Relaxed structures from a DFT study of N on C's site at the triple Shockley stacking fault (5,3) on (0001) in SiC (P63mc); 4H polytype

They can include metastable forms, forms that only their symmetry keeps from distorting, and reference structures, such as a clean host or a free molecule. Many lattices were held, and may come from another functional. Learned potentials proposed many of the starting structures, and made any amorphous part.

A periodic cell with the fault and a point defect at one site (143 C, 1 N and 144 Si atoms, charge +1), relaxed in r2SCAN:
288
Lattice="9.2277 -5.3276 0 0 10.6552 0 -1.538 -0.8879 30.1988" pbc="T T T"
Si 4.614 -2.664 0.007
Si 7.69 -2.664 0.007
Si 0.001 0 0.007
Si 3.077 0 0.007
Si 6.152 0 0.007
Si 1.539 2.664 0.007
Si 4.614 2.664 0.007
Si 7.69 2.664 0.007
Si 0.001 5.328 0.007
Si 3.076 5.328 0.007
Si 6.153 5.328 0.007
Si 1.539 7.992 0.007
C 4.615 -2.663 1.903
C 7.69 -2.663 1.903
C 0.001 0 1.903
C 3.076 0 1.903
C 6.152 0 1.904
C 1.538 2.664 1.903
C 4.614 2.664 1.903
C 7.69 2.664 1.903
C 0.001 5.328 1.903
C 3.077 5.328 1.904
C 6.152 5.328 1.903
C 1.539 7.992 1.903
Si 6.152 -3.551 2.523
Si 1.538 -0.888 2.522
Si 4.614 -0.888 2.523
Si 7.691 -0.888 2.523
Si 0 1.776 2.522
Si 3.076 1.776 2.523
Si 6.152 1.777 2.523
Si 1.538 4.44 2.523
Si 4.615 4.44 2.523
Si 7.69 4.44 2.522
Si 0.001 7.104 2.523
Si 3.076 7.104 2.523
C 6.152 -3.552 4.415
C 1.537 -0.888 4.415
C 4.613 -0.888 4.415
C 7.69 -0.889 4.416
C 0 1.775 4.415
C 3.076 1.776 4.415
C 6.152 1.777 4.415
C 1.537 4.439 4.415
C 4.614 4.44 4.415
C 7.69 4.44 4.415
C 0 7.104 4.415
C 3.075 7.104 4.416
Si 7.689 -4.44 5.039
Si 3.074 -1.775 5.041
Si 6.151 -1.776 5.04
Si 1.538 0.888 5.039
Si 4.614 0.888 5.04
Si 7.689 0.887 5.04
Si 0 3.55 5.041
Si 3.076 3.552 5.04
Si 6.153 3.552 5.041
Si 1.537 6.215 5.04
Si 4.613 6.216 5.04
Si 0 8.879 5.039
C 7.688 -4.44 6.941
C 3.071 -1.775 6.944
C 6.149 -1.776 6.938
C 1.537 0.887 6.941
C 4.613 0.888 6.938
C 7.688 0.886 6.938
C -0.001 3.548 6.944
C 3.075 3.551 6.938
C 6.153 3.553 6.944
C 1.536 6.214 6.938
C 4.611 6.216 6.938
C -0.002 8.878 6.941
Si 6.148 -3.551 7.555
Si 1.533 -0.887 7.555
Si 4.612 -0.887 7.556
Si 7.687 -0.89 7.556
Si -0.002 1.771 7.555
Si 3.077 1.777 7.555
Si 6.152 1.775 7.556
Si 1.538 4.438 7.556
Si 4.612 4.44 7.556
Si 7.691 4.441 7.555
Si -0.002 7.1 7.555
Si 3.073 7.102 7.556
C 6.148 -3.552 9.448
C 4.61 -0.888 9.45
C 7.688 -0.891 9.45
C 3.075 1.776 9.448
C 6.152 1.776 9.45
C 1.536 4.437 9.45
C 4.613 4.44 9.45
C -0.002 7.101 9.448
C 3.072 7.103 9.45
C 1.53 -0.885 9.467
C -0.002 1.768 9.467
C 7.694 4.442 9.467
Si -0.002 -0.001 10.047
Si 4.61 -2.664 10.071
Si 7.682 -2.663 10.069
Si 3.078 0.003 10.069
Si 6.15 -0.001 10.071
Si 1.542 2.665 10.069
Si 4.614 2.664 10.072
Si 7.689 2.657 10.069
Si -0.002 5.324 10.071
Si 3.074 5.327 10.071
Si 6.146 5.331 10.069
Si 1.534 7.985 10.069
C 4.613 -2.665 11.961
C 7.7 -2.679 11.96
N -0.002 -0.001 11.964
C 3.056 -0.004 11.96
C 6.15 -0.001 11.961
C 1.524 2.649 11.96
C 4.612 2.663 11.962
C 7.694 2.68 11.959
C -0.002 5.327 11.961
C 3.074 5.327 11.961
C 6.168 5.323 11.959
C 1.53 8.008 11.96
Si 7.669 -4.429 12.599
Si 3.078 -1.779 12.596
Si 6.149 -1.779 12.594
Si 1.556 0.898 12.599
Si 4.611 0.889 12.594
Si 7.69 0.887 12.594
Si 3.075 3.549 12.594
Si 6.146 3.549 12.596
Si -0.001 3.556 12.596
Si 1.534 6.215 12.594
Si 4.613 6.216 12.594
Si -0.002 8.856 12.599
C 7.702 -4.448 14.462
C 3.076 -1.777 14.476
C 6.154 -1.778 14.475
C 1.524 0.88 14.462
C 4.611 0.885 14.475
C 7.688 0.89 14.475
C -0.001 3.553 14.476
C 3.072 3.55 14.475
C 6.149 3.55 14.476
C 1.537 6.218 14.475
C 4.615 6.213 14.475
C -0.001 8.893 14.462
Si 6.15 -3.552 15.104
Si 1.542 -0.892 15.11
Si 4.615 -0.89 15.11
Si 7.689 -0.887 15.11
Si -0.001 1.781 15.11
Si 3.076 1.776 15.104
Si 6.149 1.774 15.11
Si 1.537 4.441 15.11
Si 4.611 4.438 15.11
Si 7.683 4.436 15.11
Si -0.001 7.101 15.104
Si 3.077 7.102 15.11
C 6.156 -3.555 16.984
C 1.537 -0.888 16.986
C 4.615 -0.889 16.988
C 7.69 -0.887 16.988
C 0 1.775 16.986
C 3.071 1.773 16.983
C 6.151 1.775 16.988
C 1.538 4.44 16.988
C 4.613 4.439 16.988
C 7.69 4.439 16.986
C 0 7.108 16.983
C 3.077 7.103 16.988
Si 4.615 -2.665 17.624
Si 7.69 -2.663 17.625
Si 0 -0.001 17.626
Si 3.076 -0.002 17.625
Si 6.152 -0.001 17.627
Si 1.537 2.664 17.625
Si 4.612 2.662 17.624
Si 7.688 2.663 17.625
Si 0 5.329 17.624
Si 3.076 5.327 17.627
Si 6.151 5.326 17.625
Si 1.539 7.991 17.625
C 4.615 -2.665 19.511
C 7.69 -2.664 19.511
C 0 0 19.512
C 3.076 -0.001 19.511
C 6.152 0 19.513
C 1.538 2.663 19.511
C 4.613 2.663 19.511
C 7.69 2.664 19.511
C 0 5.329 19.511
C 3.076 5.327 19.513
C 6.152 5.327 19.511
C 1.538 7.991 19.511
Si 6.152 -3.552 20.142
Si 1.538 -0.889 20.142
Si 4.614 -0.889 20.142
Si 7.69 -0.888 20.142
Si 0 1.775 20.142
Si 3.075 1.775 20.142
Si 6.151 1.775 20.142
Si 1.538 4.44 20.142
Si 4.614 4.439 20.142
Si 7.69 4.439 20.142
Si 0 7.104 20.142
Si 3.076 7.103 20.142
C 6.152 -3.552 22.024
C 1.538 -0.889 22.024
C 4.614 -0.889 22.024
C 7.69 -0.889 22.024
C 0 1.775 22.024
C 3.076 1.775 22.024
C 6.152 1.776 22.024
C 1.538 4.439 22.024
C 4.614 4.439 22.024
C 7.69 4.439 22.024
C 0 7.103 22.024
C 3.076 7.103 22.024
Si 7.69 -4.44 22.655
Si 3.076 -1.776 22.655
Si 6.152 -1.776 22.654
Si 1.538 0.887 22.655
Si 4.614 0.887 22.654
Si 7.69 0.888 22.654
Si 0 3.551 22.655
Si 3.076 3.551 22.654
Si 6.152 3.551 22.655
Si 1.538 6.215 22.654
Si 4.614 6.215 22.654
Si 0 8.879 22.655
C 7.69 -4.44 24.539
C 3.076 -1.776 24.539
C 6.152 -1.776 24.539
C 1.538 0.888 24.539
C 4.614 0.888 24.539
C 7.69 0.888 24.538
C 0 3.551 24.539
C 3.076 3.552 24.539
C 6.152 3.552 24.539
C 1.538 6.215 24.539
C 4.614 6.215 24.538
C 0 8.879 24.539
Si 4.614 -2.664 25.172
Si 7.69 -2.664 25.172
Si 0.001 0 25.172
Si 3.076 0 25.172
Si 6.152 0 25.172
Si 1.538 2.664 25.172
Si 4.614 2.664 25.172
Si 7.69 2.664 25.171
Si 0 5.328 25.171
Si 3.076 5.328 25.172
Si 6.152 5.328 25.171
Si 1.538 7.991 25.172
C 4.615 -2.664 27.064
C 7.691 -2.664 27.064
C 0.001 0 27.064
C 3.077 0 27.064
C 6.153 0 27.064
C 1.539 2.664 27.064
C 4.615 2.664 27.064
C 7.691 2.664 27.064
C 0.001 5.328 27.064
C 3.077 5.328 27.064
C 6.153 5.328 27.064
C 1.539 7.992 27.064
Si 7.691 -4.44 27.688
Si 3.077 -1.776 27.688
Si 6.152 -1.776 27.688
Si 1.539 0.888 27.688
Si 4.615 0.888 27.688
Si 7.691 0.888 27.688
Si 0.001 3.552 27.688
Si 3.077 3.552 27.688
Si 6.153 3.552 27.688
Si 1.539 6.216 27.688
Si 4.615 6.216 27.688
Si 0.001 8.88 27.688
C 7.69 -4.44 29.577
C 3.077 -1.776 29.577
C 6.152 -1.776 29.577
C 1.539 0.888 29.577
C 4.615 0.888 29.577
C 7.69 0.888 29.576
C 0.001 3.552 29.577
C 3.076 3.552 29.577
C 6.152 3.552 29.576
C 1.539 6.216 29.577
C 4.615 6.216 29.577
C 0.001 8.88 29.577

A periodic cell with the fault and a point defect at one site (143 C, 1 N and 144 Si atoms, charge +1), relaxed in r2SCAN:
288
Lattice="9.2277 -5.3276 0 0 10.6552 0 -1.538 -0.8879 30.1988" pbc="T T T"
Si 4.612 -2.663 0.012
Si 7.692 -2.662 0.012
Si 3.076 -0.021 0.016
Si 6.156 -0.002 0.013
Si 1.519 2.675 0.017
Si 4.633 2.675 0.017
Si 7.688 2.666 0.012
Si -0.001 5.325 0.012
Si 3.076 5.333 0.013
Si 6.153 5.325 0.012
Si 9.224 5.325 0.013
Si 1.541 7.993 0.012
C 4.614 -2.66 1.898
C 7.693 -2.665 1.898
C -0.002 -0.001 1.898
C 3.077 0.013 1.885
C 6.155 -0.001 1.898
C 1.55 2.658 1.885
C 4.603 2.658 1.885
C 7.688 2.663 1.898
C 0.003 5.326 1.898
C 3.077 5.331 1.898
C 6.15 5.326 1.898
C 1.539 7.995 1.898
Si 6.152 -3.551 2.529
Si 1.534 -0.887 2.529
Si 4.62 -0.887 2.529
Si 7.693 -0.889 2.531
Si -0.002 1.772 2.529
Si 3.077 1.776 2.539
Si 6.154 1.772 2.529
Si 1.542 4.444 2.529
Si 4.611 4.444 2.529
Si 7.688 4.439 2.531
Si 0.001 7.104 2.529
Si 3.076 7.107 2.531
C 6.152 -3.552 4.408
C 1.541 -0.886 4.406
C 4.612 -0.886 4.406
C 7.69 -0.888 4.409
C 0.003 1.777 4.406
C 3.076 1.776 4.409
C 6.15 1.777 4.406
C 1.539 4.437 4.406
C 4.614 4.437 4.406
C 7.691 4.44 4.409
C 0 7.104 4.408
C 3.076 7.104 4.409
Si 7.69 -4.439 5.046
Si 3.076 -1.776 5.047
Si 6.152 -1.776 5.046
Si 1.538 0.888 5.048
Si 4.615 0.888 5.048
Si 7.69 0.888 5.046
Si 0 3.552 5.047
Si 3.076 3.553 5.048
Si 6.153 3.552 5.047
Si 1.538 6.215 5.046
Si 4.615 6.215 5.046
Si 0.001 8.88 5.046
C 7.691 -4.439 6.933
C 3.076 -1.776 6.933
C 6.151 -1.775 6.932
C 1.539 0.888 6.933
C 4.614 0.888 6.933
C 7.689 0.889 6.932
C 0 3.552 6.933
C 3.076 3.552 6.933
C 6.152 3.552 6.933
C 1.538 6.215 6.932
C 4.614 6.215 6.932
C 0.001 8.88 6.933
Si 6.152 -3.552 7.563
Si 1.539 -0.888 7.564
Si 4.614 -0.888 7.564
Si 7.69 -0.888 7.563
Si 0.001 1.776 7.564
Si 3.076 1.776 7.565
Si 6.152 1.776 7.564
Si 1.538 4.44 7.564
Si 4.614 4.44 7.564
Si 7.691 4.44 7.563
Si 0 7.104 7.563
Si 3.076 7.103 7.563
C 6.152 -3.552 9.446
C 1.539 -0.888 9.447
C 4.615 -0.888 9.447
C 7.69 -0.888 9.446
C 0.001 1.776 9.446
C 3.077 1.776 9.447
C 6.152 1.776 9.447
C 1.539 4.44 9.447
C 4.614 4.44 9.446
C 7.691 4.44 9.446
C 0.001 7.104 9.446
C 3.077 7.104 9.446
Si 4.615 -2.664 10.077
Si 7.691 -2.663 10.077
Si 0.001 0 10.077
Si 3.077 0 10.077
Si 6.153 0 10.077
Si 1.539 2.664 10.077
Si 4.615 2.664 10.077
Si 7.691 2.664 10.077
Si 0.001 5.328 10.077
Si 3.077 5.328 10.077
Si 6.153 5.328 10.077
Si 1.539 7.992 10.077
C 4.615 -2.664 11.962
C 7.691 -2.663 11.962
C 0.001 0 11.962
C 3.077 0 11.962
C 6.153 0 11.962
C 1.539 2.664 11.962
C 4.615 2.664 11.962
C 7.691 2.664 11.962
C 0.001 5.328 11.962
C 3.077 5.328 11.962
C 6.153 5.328 11.962
C 1.539 7.992 11.962
Si 7.691 -4.439 12.59
Si 3.077 -1.776 12.59
Si 6.153 -1.775 12.59
Si 1.539 0.888 12.59
Si 4.615 0.888 12.59
Si 7.691 0.888 12.59
Si 0.001 3.552 12.59
Si 3.077 3.552 12.59
Si 6.153 3.552 12.59
Si 1.539 6.216 12.59
Si 4.615 6.216 12.59
Si 0.001 8.88 12.59
C 7.691 -4.439 14.477
C 3.077 -1.775 14.477
C 6.153 -1.775 14.477
C 1.539 0.888 14.477
C 4.615 0.888 14.477
C 7.691 0.888 14.477
C 0.001 3.552 14.477
C 3.077 3.552 14.477
C 6.153 3.552 14.477
C 1.539 6.216 14.477
C 4.615 6.216 14.477
C 0.001 8.88 14.477
Si 6.153 -3.551 15.103
Si 1.539 -0.887 15.103
Si 4.615 -0.887 15.103
Si 7.691 -0.887 15.103
Si 0.001 1.776 15.103
Si 3.077 1.776 15.103
Si 6.153 1.776 15.103
Si 1.539 4.44 15.103
Si 4.615 4.44 15.103
Si 7.691 4.44 15.103
Si 0.001 7.104 15.103
Si 3.077 7.104 15.103
C 6.153 -3.551 16.992
C 1.539 -0.887 16.991
C 4.615 -0.887 16.992
C 7.691 -0.887 16.992
C 0.001 1.777 16.992
C 3.077 1.776 16.991
C 6.153 1.776 16.992
C 1.539 4.44 16.992
C 4.615 4.44 16.992
C 7.691 4.44 16.992
C 0.001 7.104 16.992
C 3.077 7.104 16.992
Si 4.615 -2.663 17.62
Si 7.691 -2.663 17.62
Si 0.001 0.001 17.62
Si 3.077 0.001 17.62
Si 6.153 0 17.62
Si 1.539 2.664 17.62
Si 4.615 2.664 17.62
Si 7.691 2.664 17.62
Si 0.001 5.328 17.62
Si 3.077 5.328 17.62
Si 6.153 5.328 17.62
Si 1.539 7.992 17.62
C 4.615 -2.664 19.516
C 7.69 -2.663 19.516
C 0.001 0 19.516
C 3.076 0 19.516
C 6.152 0 19.516
C 1.538 2.664 19.516
C 4.614 2.664 19.516
C 7.69 2.664 19.516
C 0.001 5.328 19.516
C 3.077 5.328 19.516
C 6.152 5.328 19.516
C 1.539 7.992 19.516
Si 6.153 -3.552 20.136
Si 1.538 -0.888 20.136
Si 4.614 -0.888 20.136
Si 7.69 -0.888 20.136
Si 0 1.776 20.135
Si 3.076 1.776 20.135
Si 6.152 1.776 20.136
Si 1.538 4.44 20.136
Si 4.614 4.44 20.136
Si 7.69 4.44 20.136
Si 0 7.104 20.136
Si 3.076 7.104 20.136
C 6.152 -3.553 22.029
C 1.537 -0.888 22.029
C 4.613 -0.888 22.028
C 7.69 -0.889 22.029
C -0.001 1.776 22.029
C 3.075 1.776 22.029
C 6.151 1.775 22.029
C 1.537 4.439 22.028
C 4.613 4.439 22.029
C 7.689 4.439 22.029
C -0.001 7.104 22.029
C 3.075 7.104 22.029
Si 7.69 -4.441 22.649
Si 3.075 -1.775 22.649
Si 6.151 -1.776 22.648
Si 1.537 0.888 22.647
Si 4.613 0.887 22.649
Si 7.689 0.888 22.649
Si 0 3.551 22.649
Si 3.074 3.551 22.649
Si 6.151 3.551 22.648
Si 1.537 6.215 22.648
Si 4.613 6.215 22.648
Si -0.001 8.88 22.649
C 7.69 -4.441 24.545
C 3.075 -1.775 24.545
C 6.151 -1.776 24.542
C 1.537 0.888 24.544
C 4.612 0.887 24.545
C 7.689 0.888 24.542
C 0.001 3.551 24.546
C 3.074 3.551 24.545
C 6.151 3.551 24.542
C 1.537 6.215 24.542
C 4.613 6.215 24.542
C -0.001 8.881 24.545
Si 4.614 -2.664 25.166
Si 7.688 -2.663 25.166
Si 0.001 0.001 25.166
Si 3.074 0.001 25.166
Si 6.151 -0.001 25.166
Si 1.537 2.662 25.166
Si 4.614 2.664 25.166
Si 7.688 2.663 25.166
Si -0.001 5.328 25.166
Si 3.075 5.328 25.166
Si 6.151 5.327 25.166
Si 1.537 7.99 25.166
C 4.612 -2.663 27.065
C 7.688 -2.663 27.064
C 0.005 0.003 27.081
C 3.07 0.003 27.081
C 6.15 0 27.065
C 1.538 2.657 27.081
C 4.615 2.664 27.064
C 7.691 2.665 27.065
C 0 5.326 27.065
C 3.075 5.326 27.065
C 6.153 5.328 27.065
C 1.538 7.99 27.064
Si 7.685 -4.436 27.681
Si 3.074 -1.782 27.681
Si 6.15 -1.775 27.684
Si 1.537 0.888 27.657
Si 4.618 0.892 27.681
Si 7.689 0.888 27.684
Si -0.006 3.554 27.681
Si 3.081 3.554 27.681
Si 6.153 3.553 27.684
Si 1.538 6.214 27.684
Si 4.613 6.215 27.684
Si 0.001 8.873 27.681
C 7.709 -4.443 29.571
C 3.07 -1.758 29.571
C 6.152 -1.776 29.573
N 1.538 0.888 29.572
C 4.596 0.885 29.571
C 7.69 0.888 29.573
C 0.012 3.538 29.571
C 3.064 3.538 29.571
C 6.152 3.552 29.573
C 1.538 6.216 29.573
C 4.614 6.216 29.573
C 0.006 8.898 29.571

A periodic cell with the fault and a point defect at one site (143 C, 1 N and 144 Si atoms, charge +1), relaxed in r2SCAN:
288
Lattice="9.2277 -5.3276 0 0 10.6552 0 -1.538 -0.8879 30.1988" pbc="T T T"
Si 4.612 -2.662 0.005
Si 7.683 -2.662 0.003
Si 3.08 0.005 0.003
Si 6.152 0 0.005
Si 1.545 2.665 0.003
Si 4.617 2.665 0.005
Si 7.692 2.657 0.003
Si 0 5.325 0.005
Si 3.076 5.328 0.005
Si 6.148 5.333 0.003
Si 1.536 7.985 0.003
C 4.613 -2.662 1.9
C 7.695 -2.682 1.898
N 0.001 0 1.898
C 3.059 0.006 1.898
C 6.153 0.001 1.899
C 1.535 2.646 1.898
C 4.616 2.665 1.9
C 7.704 2.677 1.898
C 0.001 5.326 1.9
C 3.077 5.328 1.899
C 6.17 5.333 1.899
C 1.525 8.004 1.898
Si 6.147 -3.548 2.533
Si 1.559 -0.899 2.532
Si 4.613 -0.888 2.53
Si 7.692 -0.889 2.53
Si 0 1.8 2.533
Si 3.083 1.779 2.534
Si 6.153 1.778 2.53
Si 1.537 4.439 2.53
Si 4.616 4.439 2.53
Si 7.67 4.428 2.533
Si 0.001 7.097 2.533
Si 3.077 7.106 2.53
C 6.151 -3.55 4.411
C 1.526 -0.88 4.395
C 4.612 -0.885 4.409
C 7.69 -0.891 4.409
C 0 1.762 4.395
C 3.078 1.777 4.411
C 6.156 1.777 4.409
C 1.539 4.437 4.409
C 4.617 4.443 4.409
C 7.703 4.447 4.395
C 0.001 7.102 4.411
C 3.074 7.105 4.409
Si 7.685 -4.436 5.049
Si 3.077 -1.776 5.043
Si 6.15 -1.774 5.049
Si 1.544 0.892 5.049
Si 4.616 0.89 5.049
Si 7.691 0.886 5.049
Si 0.001 3.553 5.044
Si 3.079 3.553 5.049
Si 6.152 3.552 5.043
Si 1.538 6.214 5.049
Si 4.613 6.217 5.049
Si 0 8.874 5.049
C 7.69 -4.439 6.931
C 3.072 -1.773 6.929
C 6.15 -1.775 6.934
C 1.538 0.888 6.931
C 4.615 0.89 6.934
C 7.691 0.887 6.934
C 0 3.547 6.929
C 3.078 3.552 6.934
C 6.156 3.555 6.929
C 1.538 6.214 6.934
C 4.613 6.217 6.934
C 0 8.88 6.932
Si 6.151 -3.55 7.566
Si 1.537 -0.887 7.566
Si 4.613 -0.886 7.564
Si 7.69 -0.889 7.564
Si 0 1.775 7.566
Si 3.078 1.777 7.566
Si 6.154 1.777 7.564
Si 1.539 4.438 7.564
Si 4.615 4.441 7.564
Si 7.691 4.441 7.566
Si 0 7.102 7.566
Si 3.075 7.104 7.564
C 6.152 -3.551 9.446
C 1.538 -0.887 9.446
C 4.614 -0.888 9.445
C 7.691 -0.888 9.445
C 0.001 1.776 9.446
C 3.077 1.776 9.446
C 6.153 1.777 9.445
C 1.538 4.44 9.445
C 4.616 4.44 9.445
C 7.691 4.44 9.446
C 0.001 7.104 9.446
C 3.076 7.105 9.445
Si 4.614 -2.663 10.078
Si 7.69 -2.663 10.078
Si 0.001 0.001 10.078
Si 3.077 0.001 10.078
Si 6.152 0.001 10.077
Si 1.539 2.664 10.078
Si 4.615 2.665 10.078
Si 7.691 2.665 10.078
Si 0.001 5.328 10.078
Si 3.077 5.328 10.077
Si 6.153 5.329 10.078
Si 1.539 7.992 10.079
C 4.614 -2.663 11.961
C 7.69 -2.663 11.961
C 0.001 0.001 11.961
C 3.076 0 11.961
C 6.152 0 11.96
C 1.539 2.664 11.961
C 4.615 2.664 11.961
C 7.691 2.664 11.961
C 0.001 5.328 11.961
C 3.077 5.328 11.96
C 6.153 5.328 11.961
C 1.538 7.992 11.961
Si 7.691 -4.439 12.592
Si 3.076 -1.775 12.592
Si 6.152 -1.775 12.591
Si 1.539 0.889 12.591
Si 4.614 0.888 12.591
Si 7.69 0.888 12.591
Si 0.001 3.552 12.592
Si 3.077 3.552 12.591
Si 6.153 3.552 12.591
Si 1.539 6.216 12.591
Si 4.615 6.216 12.591
Si 0.001 8.88 12.591
C 7.691 -4.439 14.477
C 3.077 -1.775 14.477
C 6.153 -1.775 14.477
C 1.539 0.889 14.476
C 4.615 0.888 14.477
C 7.69 0.888 14.476
C 0.001 3.552 14.477
C 3.077 3.553 14.476
C 6.153 3.552 14.477
C 1.539 6.216 14.477
C 4.615 6.216 14.476
C 0.001 8.88 14.477
Si 6.153 -3.551 15.104
Si 1.539 -0.887 15.104
Si 4.615 -0.887 15.104
Si 7.691 -0.887 15.104
Si 0.001 1.777 15.104
Si 3.077 1.777 15.104
Si 6.153 1.776 15.104
Si 1.539 4.44 15.104
Si 4.615 4.44 15.104
Si 7.691 4.44 15.104
Si 0.001 7.104 15.104
Si 3.077 7.104 15.104
C 6.153 -3.551 16.991
C 1.539 -0.887 16.991
C 4.615 -0.887 16.991
C 7.691 -0.887 16.991
C 0.001 1.777 16.991
C 3.077 1.777 16.991
C 6.153 1.777 16.991
C 1.539 4.44 16.991
C 4.615 4.441 16.991
C 7.691 4.44 16.991
C 0.001 7.104 16.991
C 3.077 7.104 16.991
Si 4.615 -2.663 17.622
Si 7.691 -2.663 17.621
Si 0.001 0.001 17.621
Si 3.077 0.001 17.621
Si 6.153 0.001 17.622
Si 1.539 2.664 17.621
Si 4.615 2.665 17.621
Si 7.691 2.664 17.621
Si 0.001 5.328 17.622
Si 3.077 5.328 17.622
Si 6.153 5.328 17.621
Si 1.539 7.992 17.621
C 4.614 -2.663 19.516
C 7.69 -2.663 19.515
C 0.001 0 19.516
C 3.076 0 19.516
C 6.152 0 19.516
C 1.539 2.664 19.516
C 4.614 2.664 19.515
C 7.69 2.664 19.516
C 0.001 5.328 19.516
C 3.076 5.328 19.516
C 6.152 5.328 19.516
C 1.539 7.992 19.515
Si 6.152 -3.551 20.137
Si 1.538 -0.888 20.137
Si 4.614 -0.888 20.138
Si 7.69 -0.888 20.138
Si 0 1.776 20.137
Si 3.076 1.776 20.138
Si 6.152 1.776 20.138
Si 1.538 4.44 20.138
Si 4.614 4.44 20.138
Si 7.69 4.44 20.137
Si 0 7.104 20.137
Si 3.076 7.104 20.138
C 6.151 -3.552 22.028
C 1.537 -0.888 22.028
C 4.613 -0.888 22.029
C 7.689 -0.888 22.029
C -0.001 1.776 22.028
C 3.075 1.776 22.028
C 6.151 1.776 22.029
C 1.537 4.439 22.029
C 4.613 4.439 22.028
C 7.689 4.439 22.028
C -0.001 7.103 22.028
C 3.075 7.103 22.029
Si 7.689 -4.44 22.65
Si 3.075 -1.776 22.651
Si 6.152 -1.776 22.651
Si 1.537 0.888 22.65
Si 4.613 0.888 22.65
Si 7.689 0.888 22.65
Si -0.001 3.551 22.651
Si 3.076 3.551 22.651
Si 6.151 3.552 22.65
Si 1.537 6.216 22.651
Si 4.613 6.215 22.65
Si -0.001 8.879 22.65
C 7.689 -4.44 24.544
C 3.075 -1.776 24.544
C 6.152 -1.777 24.544
C 1.537 0.888 24.543
C 4.614 0.888 24.544
C 7.689 0.888 24.543
C -0.001 3.551 24.544
C 3.076 3.551 24.544
C 6.152 3.552 24.544
C 1.537 6.216 24.544
C 4.614 6.215 24.543
C -0.001 8.879 24.544
Si 4.613 -2.664 25.167
Si 7.69 -2.665 25.169
Si 0 0 25.167
Si 3.076 0 25.167
Si 6.152 -0.001 25.167
Si 1.538 2.664 25.167
Si 4.615 2.664 25.169
Si 7.689 2.663 25.167
Si 0 5.327 25.168
Si 3.075 5.328 25.167
Si 6.151 5.327 25.167
Si 1.536 7.992 25.169
C 4.613 -2.664 27.066
C 7.69 -2.667 27.072
C 0 0 27.07
C 3.077 0.001 27.066
C 6.152 -0.001 27.066
C 1.539 2.664 27.066
C 4.616 2.665 27.072
C 7.689 2.664 27.07
C 0 5.326 27.066
C 3.075 5.328 27.066
C 6.151 5.328 27.07
C 1.535 7.993 27.072
Si 7.69 -4.443 27.684
Si 3.076 -1.774 27.684
Si 6.151 -1.777 27.684
Si 1.54 0.889 27.683
Si 4.615 0.887 27.684
Si 7.69 0.885 27.683
Si 0.001 3.551 27.684
Si 3.076 3.553 27.684
Si 6.154 3.553 27.684
Si 1.537 6.215 27.684
Si 4.611 6.217 27.683
Si -0.003 8.881 27.684
C 7.69 -4.447 29.596
C 3.074 -1.774 29.577
C 6.152 -1.778 29.577
C 1.54 0.889 29.576
C 4.616 0.889 29.577
C 7.69 0.886 29.576
C 0.001 3.549 29.577
C 3.078 3.553 29.577
C 6.158 3.555 29.596
C 1.536 6.216 29.577
C 4.612 6.217 29.576
C -0.006 8.883 29.596
Si -1.538 9.767 30.18
